Relaxed point defects in ScYCdTe4 (Imma)

Each is one defect in a periodic cell, named by the atoms that it adds and removes. Nearby atoms may have rearranged, and its site needn't be the most stable one. Unless it was free, the lattice is the bulk crystal's, which may come from another functional.

One Te vacancy (Cd8Sc8Te31Y8, charge +2), loosely relaxed in r2SCAN+rVV10:
55
Lattice="-8.7205 -8.6889 0 8.7205 -8.6889 0 0 0 12.3238" pbc="T T T"
Te -1.876 -15.207 0.009
Te 1.938 -10.907 0.005
Te 1.936 -2.131 0.003
Te -2.17 -10.656 0.074
Te -2.171 -2.379 0.078
Cd 4.444 -6.52 1.521
Cd -3.518 -6.518 2.082
Te 0.027 -12.994 2.83
Te 0.027 -0.04 2.829
Te -0.051 -8.703 2.915
Te -0.052 -4.331 2.916
Y 2.139 -10.788 3.068
Y 2.138 -2.25 3.066
Te -4.347 -12.992 3.238
Te 4.313 -12.908 3.224
Y -2.169 -10.885 3.17
Y 6.552 -10.837 3.172
Te -4.411 -8.818 3.219
Te 4.372 -8.734 3.241
Cd -0.098 -15.207 4.575
Cd 0.071 -6.517 4.689
Te -6.317 -6.518 5.921
Sc 4.397 -12.974 6.146
Te -6.353 -10.869 6.124
Te 2.368 -10.856 6.126
Sc -4.323 -8.751 6.141
Te -2.382 -6.517 6.093
Sc -4.35 -13.034 6.169
Te -2.321 -10.89 6.206
Te 6.397 -10.836 6.208
Sc 4.369 -8.69 6.172
Te 2.399 -6.517 6.203
Te 6.371 -6.517 6.21
Cd 0.057 -10.89 7.726
Cd 0.058 -2.149 7.725
Y 2.133 -15.208 8.839
Te -4.426 -8.591 9.075
Te 4.373 -8.627 9.104
Y -2.183 -6.519 9.129
Te -4.426 -4.447 9.08
Te 4.373 -4.407 9.102
Y 2.177 -6.517 9.242
Y -2.17 -15.207 9.268
Te -0.007 -8.636 9.389
Te -0.009 -4.402 9.388
Te 0.058 -17.307 9.479
Te 0.058 -13.109 9.481
Cd -4.457 -10.854 10.737
Cd 4.264 -10.87 10.738
Te -1.961 -6.52 12.189
Sc -0.319 -12.733 12.311
Sc 8.399 -8.994 12.309
Sc 0.06 -8.643 12.305
Te 2.079 -6.518 12.305
Sc 0.057 -4.395 12.305

One Cd vacancy (Cd7Sc8Te32Y8, charge -2), loosely relaxed in r2SCAN+rVV10:
55
Lattice="-8.7205 -8.6889 0 8.7205 -8.6889 0 0 0 12.3238" pbc="T T T"
Te -2.003 -10.851 0.027
Te 2.002 -10.848 0.022
Te -2.011 -6.516 0.001
Te -2.002 -2.18 0.026
Te 2.002 -2.184 0.023
Sc 0.002 -13.031 0.107
Sc 0.002 -0.001 0.107
Cd -4.44 -6.517 1.539
Cd 4.394 -6.516 1.534
Te 0 -8.763 2.93
Te 0.002 -4.266 2.928
Te 0.015 -17.301 2.977
Te 0.014 -13.103 2.978
Y -2.111 -10.97 3.089
Y 2.136 -10.956 3.093
Y -6.583 -10.764 3.093
Y 6.611 -10.75 3.089
Te -4.41 -12.963 3.224
Te -4.279 -8.768 3.216
Te 4.31 -8.759 3.223
Te -4.28 -4.266 3.215
Cd 0.001 -6.515 4.616
Te 6.317 -10.883 6.139
Te -2.405 -10.837 6.138
Te -6.423 -6.514 6.084
Te 6.413 -6.516 6.11
Te -6.33 -10.884 6.157
Te 2.39 -10.836 6.157
Sc -4.429 -8.6 6.154
Sc 4.417 -8.599 6.165
Te -2.336 -6.516 6.19
Te 2.324 -6.516 6.202
Sc -4.428 -4.431 6.154
Sc 4.417 -4.432 6.166
Cd -0.02 -10.911 7.621
Cd -0.02 -2.121 7.621
Y -2.163 -15.204 9.15
Y 2.159 -15.204 9.111
Te -4.363 -8.628 9.096
Te 4.35 -8.628 9.106
Te -4.362 -4.401 9.096
Te 4.349 -4.402 9.108
Y -2.173 -6.516 9.257
Y 2.165 -6.515 9.255
Te 0.006 -17.34 9.43
Te 0.006 -13.07 9.43
Te 0.002 -8.656 9.384
Te 0.001 -4.376 9.383
Cd -4.359 -10.858 10.81
Cd 4.362 -10.86 10.811
Te 2.007 -15.206 12.221
Te -2.007 -15.205 12.267
Sc -0.006 -8.685 12.321
Te 2 -6.517 12.311
Sc -0.005 -4.347 12.321

One interstitial Sc atom (Cd8Sc9Te32Y8, charge +2, atomic moments summing to 0.6 μB), relaxed in r2SCAN+rVV10:
57
Lattice="-8.7205 -8.6889 0 8.7205 -8.6889 0 0 0 12.3238" pbc="T T T"
Sc 0.014 -13.085 0.028
Sc 0.012 -8.684 0.029
Sc 8.631 -8.65 0.033
Sc -0.09 -4.432 0.032
Te -2.02 -2.196 0.039
Te 1.808 -2.196 0.156
Cd -4.391 -6.547 1.54
Cd 4.332 -6.538 1.542
Te -0.01 -12.986 2.931
Te -0.009 -8.781 2.931
Y 2.215 -10.885 2.99
Te -0.021 -4.337 2.956
Te -0.021 -0.058 2.957
Y -2.184 -10.885 3.091
Y -2.182 -2.198 3.096
Te 4.379 -8.748 3.235
Te -4.344 -4.337 3.231
Y 2.139 -2.199 3.202
Te -4.358 -12.99 3.258
Te -4.359 -8.784 3.255
Cd 0.028 -15.223 4.644
Cd 0.03 -6.547 4.647
Te 2.554 -10.885 6.036
Te -6.315 -10.886 6.242
Te -2.318 -10.888 6.215
Te 6.378 -10.885 6.153
Sc -4.377 -8.684 6.157
Sc 4.451 -8.65 6.159
Te -2.324 -6.6 6.206
Te -6.35 -6.538 6.212
Te 2.369 -6.546 6.215
Te 6.398 -6.483 6.204
Sc -4.271 -4.433 6.155
Sc 4.343 -4.4 6.161
Cd 0.295 -10.883 7.44
Cd -0.018 -2.194 7.693
Te 4.341 -8.654 9.098
Te -4.38 -4.426 9.094
Te -4.316 -13.049 9.164
Te -4.316 -8.718 9.159
Sc -2.181 -10.882 9.255
Te -0.045 -8.721 9.349
Y 6.541 -6.586 9.255
Y -6.54 -6.536 9.254
Y -2.179 -6.493 9.255
Y 2.181 -6.542 9.258
Te 0.023 -17.34 9.417
Te -0.045 -13.046 9.35
Te 0.022 -4.427 9.418
Cd 4.376 -10.886 10.825
Cd -4.664 -10.883 11.061
Te -2.038 -15.171 12.306
Te 1.989 -15.231 12.294
Te -2.049 -10.886 12.292
Te 1.952 -10.883 12.273
Te -2.04 -6.599 12.305
Te 1.988 -6.54 12.299

Te in place of one Y atom (Cd8Sc8Te33Y7, charge +1), relaxed in r2SCAN+rVV10:
56
Lattice="-8.7205 -8.6889 0 8.7205 -8.6889 0 0 0 12.3238" pbc="T T T"
Te -2.028 -15.207 0.006
Sc -0.062 -13.012 0.047
Te 1.964 -10.875 0.017
Sc 8.656 -8.715 0.049
Te 1.963 -2.161 0.018
Cd -4.369 -6.519 1.413
Cd 4.316 -6.519 1.51
Te -0.017 -8.741 2.908
Te -0.015 -4.294 2.909
Te 0.001 -13.005 2.953
Te 0.001 -0.033 2.954
Y -2.184 -10.864 3.068
Y 2.175 -10.85 3.069
Y 6.537 -10.863 3.068
Y 2.176 -2.187 3.07
Te -4.352 -12.986 3.23
Te 4.35 -13.003 3.181
Te -4.37 -8.726 3.179
Te 4.368 -8.741 3.23
Cd 0.024 -6.518 4.627
Cd -0.006 -15.208 4.723
Te -6.334 -10.853 6.123
Te -2.345 -10.873 6.142
Te 2.385 -10.874 6.121
Te 6.375 -10.855 6.141
Sc -4.312 -8.713 6.084
Te -2.346 -6.519 6.14
Sc -4.313 -4.326 6.087
Sc 4.353 -8.688 6.153
Te -6.317 -6.519 6.217
Te 2.366 -6.519 6.179
Te 6.347 -6.519 6.21
Sc 4.353 -4.351 6.153
Cd 0.041 -10.894 7.653
Cd 0.04 -2.147 7.652
Te -4.408 -8.622 9.033
Te -4.411 -4.424 9.034
Te 4.347 -8.662 9.092
Te 4.343 -4.378 9.093
Te 2.172 -15.211 9.232
Y -2.153 -6.518 9.2
Y 2.17 -6.522 9.229
Y 6.497 -6.518 9.269
Te 0.032 -17.306 9.426
Te 0.027 -13.111 9.425
Te -0.004 -8.663 9.37
Te -0.001 -4.376 9.371
Cd 4.305 -10.895 10.806
Cd -4.413 -10.837 10.809
Te 1.939 -15.21 12.247
Te -2.03 -10.853 12.32
Sc -0.005 -8.691 12.309
Te -1.996 -6.518 12.258
Te 1.977 -6.519 12.28
Sc -0.005 -4.346 12.31
Te -2.031 -2.185 12.317

Te in place of one Cd atom (Cd7Sc8Te33Y8, charge +1, atomic moments summing to 0.6 μB), relaxed in r2SCAN+rVV10:
56
Lattice="-8.7205 -8.6889 0 8.7205 -8.6889 0 0 0 12.3238" pbc="T T T"
Te -1.99 -10.854 0.026
Te 2.009 -10.851 0.039
Te -1.991 -2.18 0.025
Te 2.011 -2.181 0.04
Te -1.934 -15.207 0.115
Cd -4.384 -6.518 1.458
Cd 4.314 -6.517 1.507
Te 0.121 -12.82 2.838
Te 0.123 -0.215 2.838
Te 0.062 -8.716 2.929
Te 0.062 -4.317 2.928
Y -6.392 -10.988 3.097
Y -2.163 -10.763 3.081
Y 2.326 -10.736 3.095
Y -2.164 -2.272 3.08
Te 4.352 -13.003 3.217
Te -4.367 -8.721 3.217
Te -4.192 -13.031 3.287
Te 4.524 -8.694 3.288
Te -0.491 -15.208 4.285
Cd 0 -6.516 4.676
Te -2.383 -10.853 6.129
Te 2.336 -10.878 6.149
Te 6.336 -10.868 6.127
Te -6.375 -6.517 6.146
Te -6.383 -10.844 6.151
Sc -4.379 -8.653 6.166
Sc 4.3 -8.741 6.222
Te -2.366 -6.516 6.183
Te 2.359 -6.516 6.188
Sc -4.38 -4.379 6.166
Sc 4.303 -4.292 6.223
Te 6.232 -6.518 6.405
Cd -0.049 -10.829 7.661
Cd -0.049 -2.204 7.659
Te -4.371 -8.637 9.088
Te 4.355 -8.635 9.136
Te -4.373 -4.393 9.087
Te 4.358 -4.396 9.137
Y -6.54 -6.516 9.191
Y -2.188 -6.515 9.247
Y 2.172 -6.516 9.235
Te -0.012 -17.325 9.347
Te -0.013 -13.087 9.347
Te 0.006 -8.635 9.398
Y 6.523 -6.518 9.428
Te 0.007 -4.397 9.398
Cd 4.367 -10.875 10.828
Cd -4.353 -10.843 10.828
Sc 0.023 -13.007 12.223
Sc 0.023 -0.028 12.222
Te 1.984 -15.207 12.258
Sc -0.001 -8.684 12.315
Te -1.989 -6.516 12.313
Te 2.001 -6.517 12.286
Sc -0.001 -4.349 12.314

Y in place of one Te atom (Cd8Sc8Te31Y9, charge +3), loosely relaxed in r2SCAN+rVV10:
56
Lattice="-8.7205 -8.6889 0 8.7205 -8.6889 0 0 0 12.3238" pbc="T T T"
Te -2.02 -10.85 0.04
Sc -0.103 -4.254 0.045
Te 1.971 -10.753 0.112
Te 1.875 -6.58 0.15
Te 2 -2.216 0.077
Te -2.072 -2.121 0.066
Cd 4.524 -6.656 1.201
Cd -4.366 -6.569 1.431
Te -0.08 -12.975 2.937
Te 8.611 -8.706 2.918
Y -2.38 -11.065 3.039
Y 6.474 -10.839 3.116
Te -0.15 -4.337 3.057
Y 2.05 -2.099 3.139
Te 4.337 -13.009 3.188
Y 2.141 -10.993 3.165
Te -4.314 -8.77 3.219
Te 4.154 -8.668 3.24
Te 4.172 -4.449 3.189
Y 1.898 -6.484 3.317
Cd -0.66 -8.41 4.325
Cd 0.011 -15.208 4.683
Te -2.371 -10.842 6.068
Te 6.301 -10.811 6.149
Te -2.275 -6.54 6.117
Te 6.305 -6.494 6.131
Sc -4.309 -4.412 6.147
Te 2.402 -10.869 6.171
Te -6.329 -10.839 6.177
Sc -4.364 -8.605 6.189
Te -6.372 -6.493 6.194
Sc 4.33 -8.646 6.279
Te 2.197 -6.501 6.285
Sc 4.3 -4.366 6.26
Cd -0.009 -10.974 7.595
Cd -0.025 -2.187 7.633
Te -4.324 -8.615 9.099
Te -4.353 -4.392 9.075
Te 4.398 -4.381 9.136
Y -2.128 -15.219 9.179
Te 0.039 -8.622 9.218
Te 4.33 -8.587 9.173
Y -2.173 -6.478 9.181
Y -6.527 -6.528 9.256
Y 2.187 -6.442 9.329
Te 0.029 -13.071 9.408
Te -8.692 -8.669 9.377
Te 0 -4.353 9.467
Cd 4.315 -10.889 10.805
Cd -4.409 -10.796 10.814
Sc -0.095 -8.772 11.992
Te -1.859 -15.184 12.232
Te 1.973 -15.193 12.311
Sc 0.056 -12.966 12.309
Te -1.947 -6.574 12.304
Sc 0.039 -0.049 12.288

Y in place of one Te atom (Cd8Sc8Te31Y9, charge +5), loosely relaxed in r2SCAN+rVV10:
56
Lattice="-8.7205 -8.6889 0 8.7205 -8.6889 0 0 0 12.3238" pbc="T T T"
Te -2.213 -10.657 0.026
Te -2.209 -2.391 0.028
Cd 4.39 -6.516 1.414
Te 0.15 -13.082 2.727
Te -8.58 -8.636 2.732
Cd -2.322 -6.464 2.663
Te -0.05 -8.692 2.894
Y -6.308 -6.523 2.937
Te -0.03 -4.348 2.898
Y 2.228 -2.289 2.948
Te 4.402 -12.973 3.028
Y 2.219 -10.715 2.951
Te -4.297 -8.732 3.027
Y -2.127 -10.94 3.087
Y 6.599 -10.796 3.09
Te -4.299 -13.015 3.19
Te 4.44 -8.706 3.191
Cd -0.444 -15.197 4.598
Cd 0.124 -6.529 4.779
Te -6.456 -6.518 5.89
Te 2.301 -10.895 6.001
Te -6.422 -10.82 5.998
Te -2.444 -6.514 5.994
Sc 4.387 -12.906 6.088
Te -2.334 -10.893 6.103
Te 6.39 -10.842 6.107
Sc -4.326 -8.816 6.084
Sc 4.299 -8.762 6.144
Sc 4.288 -4.274 6.144
Te 2.423 -6.522 6.186
Te 6.186 -6.514 6.229
Cd 0.03 -10.859 7.667
Cd 0.034 -2.187 7.671
Y 2.121 -15.211 8.86
Te 4.261 -13.119 8.972
Te -4.454 -8.605 8.969
Te 4.328 -8.665 9.056
Y -2.219 -6.516 9.104
Te 4.315 -4.379 9.056
Y 2.154 -6.533 9.217
Te -0.059 -8.632 9.318
Y 6.467 -6.518 9.259
Te -0.044 -4.42 9.314
Te 0.008 -17.297 9.352
Te 0.01 -13.123 9.353
Cd 4.213 -10.886 10.7
Cd -4.51 -10.842 10.694
Sc -0.37 -12.725 12.129
Sc 8.349 -9.005 12.131
Te 1.859 -10.897 12.244
Sc -0.027 -8.604 12.212
Te -2.112 -6.523 12.179
Sc -0.02 -4.445 12.209
Te 1.86 -2.142 12.244
Te -1.884 -15.208 12.298
Te 2.015 -6.528 12.271

Cd in place of one Te atom (Cd9Sc8Te31Y8, charge +2), relaxed in r2SCAN+rVV10:
56
Lattice="-8.7205 -8.6889 0 8.7205 -8.6889 0 0 0 12.3238" pbc="T T T"
Te -1.986 -15.158 -0.001
Sc -0.004 -12.994 0.007
Te -1.956 -6.556 0.03
Te 1.901 -6.568 0.024
Te -2.01 -2.153 0.044
Te 2.002 -2.142 0.04
Te -1.982 -10.772 0.077
Te 1.974 -10.786 0.063
Cd 4.34 -6.596 1.42
Cd -4.44 -6.546 1.448
Cd -0.959 -8.128 2.643
Te -8.708 -8.688 2.941
Te -0.001 -4.295 2.935
Te 0.036 -12.926 2.955
Y -2.358 -11.141 3.085
Y 2.327 -10.979 3.087
Y -6.558 -10.821 3.096
Y 6.569 -10.81 3.099
Te -4.234 -8.752 3.223
Te 4.317 -8.737 3.243
Te 4.203 -4.42 3.247
Te -4.267 -4.348 3.227
Cd -0.011 -15.167 4.687
Cd 0.032 -6.443 4.75
Te 2.363 -10.85 6.113
Te 6.356 -10.859 6.146
Te -2.384 -10.849 6.09
Sc 4.362 -13.021 6.192
Te -6.367 -10.846 6.155
Sc -4.393 -8.688 6.196
Sc 4.386 -8.695 6.188
Te -6.349 -6.499 6.172
Te -2.377 -6.523 6.181
Te 2.371 -6.541 6.216
Te 6.339 -6.498 6.19
Sc 4.332 -4.345 6.202
Cd -0.024 -10.961 7.585
Cd -0.018 -2.144 7.681
Te -4.339 -13.034 9.119
Te 4.339 -13.047 9.114
Te -4.353 -8.603 9.109
Te 4.344 -8.607 9.109
Y 2.164 -15.188 9.225
Te 0.013 -8.596 9.154
Y -2.2 -6.46 9.236
Y -2.177 -15.192 9.252
Y 2.209 -6.449 9.271
Te 0.003 -17.313 9.405
Te -0.002 -13.049 9.425
Te -0.001 -4.364 9.413
Cd -4.358 -10.804 10.839
Cd 4.353 -10.817 10.835
Sc 0.013 -8.722 11.928
Te 1.954 -15.173 12.281
Sc 8.701 -8.677 12.32
Sc 0.004 -4.281 12.318

Sc in place of one Te atom (Cd8Sc9Te31Y8, charge +1, atomic moments summing to 1.2 μB), loosely relaxed in r2SCAN+rVV10:
56
Lattice="-8.7205 -8.6889 0 8.7205 -8.6889 0 0 0 12.3238" pbc="T T T"
Te 2.011 -10.826 0.027
Te -2.123 -10.671 0.026
Sc 0.022 -8.601 0
Te -2.122 -2.366 0.024
Te 2.012 -2.209 0.031
Te -1.724 -15.206 0.089
Cd -4.922 -6.517 0.333
Sc 1.052 -15.207 1.456
Cd 4.464 -6.517 1.511
Te -0.014 -12.943 2.94
Te 0.101 -8.746 2.931
Te 0.101 -4.288 2.93
Te -0.014 -0.095 2.941
Y -6.42 -10.854 3.087
Y 2.3 -10.871 3.084
Y -2.244 -10.669 3.074
Te -4.423 -8.583 3.128
Te -4.423 -4.454 3.126
Y -2.244 -2.367 3.073
Te -4.243 -12.965 3.219
Te 4.475 -8.758 3.218
Cd 0.032 -6.517 4.653
Cd -0.027 -15.206 4.766
Sc -4.331 -8.67 6.048
Sc -4.33 -4.365 6.047
Te -6.314 -10.854 6.137
Te 2.406 -10.871 6.135
Te 6.389 -10.883 6.118
Te -2.332 -10.841 6.119
Sc 4.389 -8.715 6.15
Sc -4.332 -13.01 6.152
Te -2.33 -6.518 6.181
Te 2.426 -6.518 6.154
Te 6.367 -6.517 6.24
Te -6.366 -6.516 6.259
Cd 0.029 -10.829 7.642
Cd 0.029 -2.208 7.644
Te -4.312 -8.614 9.049
Te -4.312 -4.423 9.047
Te -4.26 -13.102 9.101
Te 4.461 -8.626 9.097
Y -2.094 -6.519 9.243
Y 2.248 -6.52 9.212
Y -2.079 -15.208 9.302
Y -6.467 -6.518 9.3
Te 0.099 -13.073 9.382
Te -8.621 -8.654 9.383
Te 0.078 -8.642 9.392
Te 0.078 -4.398 9.389
Cd 4.288 -10.886 10.715
Cd -4.433 -10.839 10.716
Sc -0.161 -12.691 12.21
Sc -0.16 -0.344 12.211
Te -1.996 -6.519 12.311
Te 2.099 -6.519 12.281
Sc 0.023 -4.436 12.322

Sc in place of one Te atom (Cd8Sc9Te31Y8, charge +3), relaxed in r2SCAN+rVV10:
56
Lattice="-8.7205 -8.6889 0 8.7205 -8.6889 0 0 0 12.3238" pbc="T T T"
Te -1.873 -15.203 0.038
Te -2.11 -10.745 0.041
Te -2.074 -6.515 0.025
Te -2.097 -2.264 0.023
Cd 4.359 -6.521 1.494
Te 0.226 -13.109 2.812
Te -8.494 -8.614 2.815
Te 0.098 -8.746 2.92
Te 0.098 -4.282 2.916
Y -6.401 -10.903 3.02
Y 2.318 -10.824 3.016
Sc -6.216 -6.53 3.049
Y -2.08 -10.819 3.105
Te -4.26 -8.621 3.101
Te -4.268 -4.422 3.089
Y -2.095 -2.23 3.085
Te -4.203 -12.978 3.211
Te 4.515 -8.751 3.208
Cd -0.016 -6.513 4.641
Cd -0.355 -15.208 4.655
Te -6.399 -6.518 5.95
Te -2.318 -10.886 6.133
Te 2.369 -10.916 6.08
Te -6.349 -10.804 6.082
Te 6.404 -10.831 6.116
Sc -4.27 -8.741 6.108
Sc 4.306 -8.723 6.149
Te 2.367 -6.514 6.127
Sc -4.269 -4.288 6.097
Te -2.365 -6.516 6.182
Sc 4.308 -4.307 6.151
Te 6.247 -6.515 6.275
Cd 0.056 -10.838 7.68
Cd 0.047 -2.197 7.67
Y 2.163 -15.204 8.977
Te -4.407 -8.6 9.072
Te 4.355 -8.641 9.069
Te -4.41 -4.426 9.052
Te 4.355 -4.394 9.071
Y 2.165 -6.518 9.186
Y -2.157 -6.51 9.269
Y 6.513 -6.518 9.321
Te 0.036 -17.299 9.388
Te 0.034 -13.113 9.395
Te -0.004 -8.645 9.384
Te 0.002 -4.386 9.38
Cd -4.448 -10.874 10.745
Cd 4.27 -10.856 10.742
Sc -0.208 -12.806 12.222
Sc -0.187 -0.208 12.219
Te 1.941 -10.878 12.298
Sc -0.023 -8.595 12.302
Cd -5.184 -6.634 12.308
Te 2.037 -6.512 12.261
Sc -0.026 -4.43 12.299
Te 1.946 -2.153 12.303

Sc in place of one Te atom (Cd8Sc9Te31Y8, charge +5), loosely relaxed in r2SCAN+rVV10:
56
Lattice="-8.7205 -8.6889 0 8.7205 -8.6889 0 0 0 12.3238" pbc="T T T"
Te -2.202 -10.661 0.023
Te -2.2 -2.383 0.017
Cd 4.39 -6.515 1.422
Cd -2.334 -6.455 2.628
Te 0.204 -13.11 2.733
Te -8.529 -8.604 2.732
Te -0.047 -8.69 2.892
Te -0.024 -4.35 2.889
Te 4.314 -13.069 3.024
Y 2.216 -10.728 2.958
Te -4.37 -8.645 3.023
Y 2.227 -2.272 2.955
Y -2.14 -10.911 3.076
Sc -6.346 -6.544 3.119
Y -2.154 -2.158 3.068
Te -4.294 -12.999 3.183
Te 4.447 -8.725 3.18
Cd -0.473 -15.196 4.569
Cd 0.112 -6.526 4.776
Te -6.475 -6.518 5.896
Te 2.3 -10.9 6.007
Te -6.422 -10.819 6.005
Te -2.445 -6.516 5.999
Sc 4.382 -12.918 6.082
Te -2.338 -10.884 6.092
Te 6.389 -10.849 6.085
Sc -4.333 -8.806 6.084
Sc 4.298 -8.764 6.137
Sc 4.288 -4.273 6.138
Te 2.421 -6.523 6.174
Te 6.185 -6.515 6.235
Cd 0.022 -10.86 7.665
Cd 0.022 -2.179 7.666
Y 2.131 -15.209 8.877
Te 4.271 -13.119 8.965
Te 4.339 -8.663 9.048
Te -4.447 -8.607 8.969
Te 4.327 -4.377 9.048
Y -2.209 -6.517 9.094
Y 2.165 -6.527 9.208
Te -0.043 -8.629 9.312
Y 6.476 -6.515 9.265
Te -0.035 -4.416 9.305
Te 0.014 -17.295 9.357
Te 0.018 -13.119 9.359
Cd 4.213 -10.883 10.694
Cd -4.508 -10.846 10.696
Sc -0.352 -12.736 12.146
Sc 8.365 -8.992 12.142
Te 1.87 -10.894 12.248
Sc -0.013 -8.604 12.208
Te -2.095 -6.527 12.162
Sc -0.012 -4.443 12.201
Te 1.865 -2.145 12.248
Te -1.885 -15.208 12.302
Te 2.025 -6.523 12.266

Sc in place of one Te atom (Cd8Sc9Te31Y8, charge +2, atomic moments summing to 0.7 μB), loosely relaxed in r2SCAN+rVV10:
56
Lattice="-8.7205 -8.6889 0 8.7205 -8.6889 0 0 0 12.3238" pbc="T T T"
Te 2.009 -10.81 0.029
Te -2.135 -10.645 0.017
Te -2.135 -2.394 0.018
Te 2.009 -2.227 0.031
Te -1.606 -15.207 0.13
Cd -4.948 -6.516 0.404
Sc 1.044 -15.204 1.62
Cd 4.422 -6.516 1.556
Te 0.105 -8.724 2.916
Te 0.106 -4.313 2.917
Te -0.007 -12.927 2.963
Te -0.006 -0.107 2.963
Y -6.415 -10.887 3.084
Y 2.307 -10.836 3.082
Y -2.247 -10.626 3.072
Te -4.451 -8.572 3.102
Te -4.45 -4.464 3.102
Y -2.246 -2.409 3.073
Te -4.2 -12.959 3.213
Te 4.522 -8.762 3.212
Cd 0.027 -6.518 4.672
Cd -0.063 -15.204 4.796
Sc -4.329 -8.687 6.042
Sc -4.328 -4.349 6.042
Te -6.313 -10.863 6.131
Te 2.408 -10.862 6.13
Te 6.402 -10.882 6.116
Te -2.321 -10.845 6.114
Te 2.441 -6.52 6.129
Sc -4.326 -13.01 6.156
Sc 4.396 -8.717 6.156
Te -6.348 -6.518 6.167
Te -2.35 -6.519 6.158
Te 6.362 -6.519 6.266
Cd 0.038 -10.825 7.647
Cd 0.038 -2.209 7.65
Te -4.327 -8.619 9.036
Te -4.327 -4.42 9.036
Te -4.256 -13.104 9.099
Te 4.465 -8.622 9.099
Y -6.467 -6.519 9.166
Y -2.108 -6.519 9.222
Y 2.246 -6.519 9.18
Y -2.074 -15.207 9.316
Te 0.104 -13.064 9.419
Te -8.618 -8.661 9.423
Te 0.071 -8.632 9.383
Te 0.071 -4.404 9.382
Cd 4.277 -10.883 10.699
Cd -4.446 -10.844 10.699
Sc -0.176 -12.629 12.233
Sc -0.178 -0.408 12.238
Sc 0.022 -8.584 12.31
Te -2.027 -6.519 12.302
Te 2.12 -6.519 12.252
Sc 0.023 -4.454 12.31

One interstitial Y atom (Cd16Sc16Te64Y17, charge +3), relaxed in r2SCAN+rVV10:
113
Lattice="0 17.3777 0 -8.7205 8.6889 -12.3238 -8.7205 8.6889 12.3238" pbc="T T T"
Te -8.672 13.063 -9.359
Te -8.672 17.343 -9.364
Te -8.75 21.785 -9.401
Te -8.748 26.002 -9.402
Y -10.84 15.203 -9.102
Cd -8.716 10.835 -7.67
Cd -8.714 19.566 -7.674
Te -11.331 23.89 -6.372
Te -6.467 6.517 -6.155
Te -6.333 15.204 -6.178
Sc -13.074 17.38 -6.166
Te -11.097 19.571 -6.164
Te -11.1 28.22 -6.163
Te -6.35 10.85 -6.123
Te -11.088 15.205 -6.089
Te -6.35 19.563 -6.124
Cd -9.123 23.907 -4.914
Cd -8.679 15.211 -4.646
Te -13.067 21.68 -3.269
Te -13.068 26.108 -3.268
Te -4.332 12.974 -3.247
Te -13.092 17.429 -3.233
Te -4.332 17.437 -3.244
Te -13.095 30.361 -3.239
Te -4.355 4.35 -3.141
Y -6.528 6.519 -3.093
Te -4.355 8.682 -3.137
Y -6.529 10.932 -3.088
Y -10.941 19.519 -3.121
Y -6.528 19.483 -3.088
Y -10.943 28.273 -3.119
Te -8.708 8.695 -3.023
Te -8.706 21.726 -3.026
Te -8.731 12.976 -2.937
Te -8.729 17.439 -2.935
Cd -13.057 15.201 -1.511
Cd -4.396 15.202 -1.534
Cd -13.064 23.892 -1.536
Cd -3.992 6.507 -1.19
Te -6.722 10.846 -0.051
Te -10.719 10.855 -0.058
Te -1.985 15.206 -0.09
Te -10.716 19.558 -0.06
Te -6.722 19.564 -0.052
Te -1.978 2.189 -0.012
Sc -8.743 8.734 0.021
Te -1.978 10.845 -0.011
Sc -8.719 13.039 -0.004
Te -10.721 15.209 0.034
Te -6.736 15.208 0.004
Sc -8.719 17.375 -0.004
Te -15.38 19.48 -0.031
Sc -17.317 21.645 0.034
Sc -8.739 21.68 0.02
Te -15.381 23.896 0.031
Te -10.664 23.897 -0.029
Te -6.631 23.896 -0.012
Sc -17.313 26.15 0.032
Te -15.377 28.308 -0.032
Te -15.442 32.586 0.001
Te -1.737 6.523 0.191
Cd -4.359 10.849 1.504
Cd -13.051 19.55 1.532
Cd -4.358 19.572 1.501
Cd -13.052 28.248 1.536
Te -8.747 13.075 2.914
Y -2.236 15.208 2.921
Te -8.748 17.337 2.911
Te -8.695 21.782 2.905
Te -8.696 26.007 2.905
Y -10.892 23.894 3.038
Y -15.296 32.583 3.013
Y -6.508 6.518 3.146
Y -10.906 15.208 3.093
Y -6.567 15.207 3.07
Y -15.232 23.893 3.085
Te -4.33 4.411 3.221
Te -4.329 8.625 3.223
Te -13.105 13.099 3.249
Te -4.405 13.069 3.193
Te -13.107 17.316 3.248
Te -4.405 17.347 3.189
Te -13.047 21.768 3.231
Te -13.05 26.022 3.229
Cd -8.749 10.86 4.619
Cd -8.75 19.545 4.622
Sc -4.484 12.958 6.123
Te -6.422 15.204 6.126
Sc -13.065 17.409 6.136
Sc -4.481 17.449 6.121
Sc -13.072 21.724 6.145
Te -11.072 23.891 6.096
Sc -13.071 26.063 6.145
Sc -13.063 30.378 6.135
Sc -4.354 4.343 6.154
Te -6.354 6.515 6.155
Te -6.416 10.795 6.178
Te -11.131 15.204 6.165
Te -11.085 19.533 6.211
Te -6.415 19.617 6.178
Te -11.083 28.258 6.209
Cd -8.746 15.209 7.69
Cd -8.748 23.901 7.655
Y -6.536 10.879 9.236
Y -6.537 19.534 9.234
Y -10.847 10.833 9.268
Y -10.847 19.58 9.269
Te -8.698 8.74 9.384
Te -8.722 12.993 9.423
Te -8.723 17.421 9.423
Te -8.7 21.674 9.379
Sc -8.721 8.69 12.314
Sc -8.72 21.722 12.313
